Relaxed structures: Ca3SbBr3

One point defect at a time was put into Ca3SbBr3: Br vacancy; Sb vacancy; Sb interstitial. The perfect cell has 28 atoms. Its lattice was held, and the atoms relaxed.

Ca3SbBr3 (Pm-3m), relaxed in PBEsol:
{"group": "Pm-3m", "cell": {"a": 6.029}, "sites": [["Br", "3d", 0, 0, 0.5], ["Ca", "3c", 0, 0.5, 0.5], ["Sb", "1b", 0.5, 0.5, 0.5]]}

A neutral Br vacancy in Ca3SbBr3 (Pm-3m), 28-atom cell, spin-polarized, relaxed in PBEsol:
{"group": "I4/mmm", "cell": {"a": 12.057, "c": 12.057}, "sites": [["Br", "2a", 0, 0, 0], ["Br", "4c", 0, 0.5, 0], ["Br", "16n", 0, 0.2501, 0.2497], ["Ca", "8f", 0.25, 0.25, 0.25], ["Ca", "8i", 0, 0.2495, 0], ["Ca", "8j", 0, 0.2523, 0.5], ["Sb", "8h", 0.2495, 0.2495, 0.5]]}

A neutral Br vacancy in Ca3SbBr3 (Pm-3m), 28-atom cell, spin-polarized, relaxed in r2SCAN:
{"group": "I4/mmm", "cell": {"a": 12.203, "c": 12.203}, "sites": [["Br", "2a", 0, 0, 0], ["Br", "4c", 0, 0.5, 0], ["Br", "16n", 0, 0.2506, 0.2494], ["Ca", "8f", 0.25, 0.25, 0.25], ["Ca", "8i", 0, 0.2499, 0], ["Ca", "8j", 0, 0.2515, 0.5], ["Sb", "8h", 0.2494, 0.2494, 0.5]]}

A neutral Sb vacancy in Ca3SbBr3 (Pm-3m), 28-atom cell, relaxed in PBEsol:
{"group": "Im-3m", "cell": {"a": 12.057}, "sites": [["Br", "24h", 0, 0.2467, 0.2467], ["Ca", "12d", 0, 0.25, 0.5], ["Ca", "12e", 0, 0, 0.2475], ["Sb", "6b", 0, 0, 0.5]]}

A neutral Sb vacancy in Ca3SbBr3 (Pm-3m), 28-atom cell, relaxed in r2SCAN:
{"group": "Im-3m", "cell": {"a": 12.203}, "sites": [["Br", "24h", 0, 0.2465, 0.2465], ["Ca", "12d", 0, 0.25, 0.5], ["Ca", "12e", 0, 0, 0.2479], ["Sb", "6b", 0, 0, 0.5]]}

A neutral Sb interstitial in Ca3SbBr3 (Pm-3m), 28-atom cell, spin-polarized, relaxed in PBEsol:
29
Lattice="-6.0287 -6.0287 -6.0287 6.0287 -6.0287 -6.0287 6.0287 -6.0287 6.0287" pbc="T T T"
Br -0.002 -11.972 -8.964
Ca 2.85 -9.01 -6.055
Ca 2.998 -15.013 -6.042
Br 2.849 -12.043 -6.033
Br -0.071 -9.046 -6.02
Br 6.32 -10.664 -5.732
Br -0.004 -6.014 -3.177
Ca 6.031 -9.099 -3.081
Ca 5.999 -15.054 -2.998
Br -0.014 -11.959 -3.035
Ca 3.005 -12.038 -2.986
Sb -3.017 -9.007 -3.017
Ca -0.013 -8.984 -3.031
Sb 3.011 -9.021 -3.049
Ca -3.048 -6.005 -3.048
Ca 3.043 -6.009 -3.025
Br 6.012 -12.132 -2.579
Br 6.037 -9.044 -0.072
Sb -0.118 -2.075 -0.12
Br 3.095 -11.972 -0.002
Br 9.019 -11.959 -0.014
Ca 3.03 -9.025 -0.031
Br 0.001 -8.923 0.002
Br 3.447 -6.102 -0.017
Ca 2.949 -3.071 0.002
Ca 6.003 -9.01 2.847
Sb 2.992 -9.012 2.991
Sb 9.009 -9.021 3.011
Ca 2.988 -5.993 2.989
